Relaxed crystal structures

Cs2TiO3 (Cmce), relaxed in r2SCAN:
{"group": "Cmce", "cell": {"a": 6.147, "b": 12.621, "c": 14.036}, "sites": [["Cs", "8f", 0, 0.9457, 0.138], ["Cs", "8f", 0, 0.6344, 0.0706], ["Ti", "8f", 0, 0.7575, 0.3244], ["O", "8e", 0.25, 0.7294, 0.25], ["O", "8f", 0, 0.8927, 0.3575], ["O", "8f", 0, 0.6763, 0.4268]]}

Rb2PoO3 (P21/c), relaxed in r2SCAN:
{"group": "P2_1/c", "cell": {"a": 5.687, "b": 11.892, "c": 7.794, "beta": 90.55}, "sites": [["Rb", "4e", 0.2454, 0.2356, 0.3964], ["Rb", "4e", 0.255, 0.5901, 0.871], ["Po", "4e", 0.2248, 0.5695, 0.3609], ["O", "4e", 0.1244, 0.0808, 0.12], ["O", "4e", 0.2463, 0.0552, 0.6917], ["O", "4e", 0.2628, 0.6981, 0.1979]]}

Rb2TeO3 (P21/c), relaxed in r2SCAN:
{"group": "P2_1/c", "cell": {"a": 5.894, "b": 11.716, "c": 7.77, "beta": 91.77}, "sites": [["Rb", "4e", 0.2443, 0.2415, 0.4205], ["Rb", "4e", 0.259, 0.5886, 0.849], ["Te", "4e", 0.2317, 0.574, 0.3361], ["O", "4e", 0.0801, 0.0964, 0.1513], ["O", "4e", 0.2431, 0.0527, 0.6888], ["O", "4e", 0.3007, 0.6918, 0.1837]]}

Cs2PoO3 (P21/c), relaxed in r2SCAN:
{"group": "P2_1/c", "cell": {"a": 5.993, "b": 12.493, "c": 8.143, "beta": 89.87}, "sites": [["Cs", "4e", 0.2432, 0.2344, 0.3906], ["Cs", "4e", 0.26, 0.5918, 0.8712], ["Po", "4e", 0.2189, 0.5643, 0.3656], ["O", "4e", 0.1113, 0.0789, 0.1144], ["O", "4e", 0.2384, 0.0527, 0.7008], ["O", "4e", 0.266, 0.6888, 0.215]]}

Fr2PoO3 (P21/c), relaxed in r2SCAN:
{"group": "P2_1/c", "cell": {"a": 6.114, "b": 12.752, "c": 8.318, "beta": 89.41}, "sites": [["Fr", "4e", 0.2428, 0.2361, 0.3834], ["Fr", "4e", 0.2616, 0.5914, 0.8718], ["Po", "4e", 0.2142, 0.5638, 0.3661], ["O", "4e", 0.1093, 0.0777, 0.1117], ["O", "4e", 0.2338, 0.0502, 0.7034], ["O", "4e", 0.2608, 0.6865, 0.2202]]}

Rb2PoO3 (P-3), relaxed in r2SCAN:
{"group": "P-3", "cell": {"a": 6.603, "c": 7.291}, "sites": [["Rb", "1a", 0, 0, 0], ["Rb", "1b", 0, 0, 0.5], ["Rb", "2d", "1/3", "2/3", 0.6047], ["Po", "2d", "1/3", "2/3", 0.1219], ["O", "6g", 0.0929, 0.3853, 0.2509]]}

Fr2PoO3 (P-1), relaxed in r2SCAN:
{"group": "P-1", "cell": {"a": 7.346, "b": 7.104, "c": 7.495, "alpha": 100.08, "beta": 68.14, "gamma": 118.99}, "sites": [["Fr", "1a", 0, 0, 0], ["Fr", "1f", 0.5, 0, 0.5], ["Fr", "2i", 0.1852, 0.3243, 0.4915], ["Po", "2i", 0.3196, 0.6695, 0.0607], ["O", "2i", 0.0351, 0.4331, 0.2149], ["O", "2i", 0.5133, 0.6653, 0.1874], ["O", "2i", 0.2725, 0.9171, 0.2032]]}

Fr2PoO3 (Pnma), relaxed in r2SCAN:
{"group": "Pnma", "cell": {"a": 8.17, "b": 6.878, "c": 12.652}, "sites": [["Fr", "4c", 0.6342, 0.25, 0.4359], ["Fr", "4c", 0.9912, 0.25, 0.743], ["Po", "4c", 0.1689, 0.25, 0.4225], ["O", "4c", 0.2693, 0.25, 0.564], ["O", "8d", 0.2888, 0.0298, 0.3605]]}
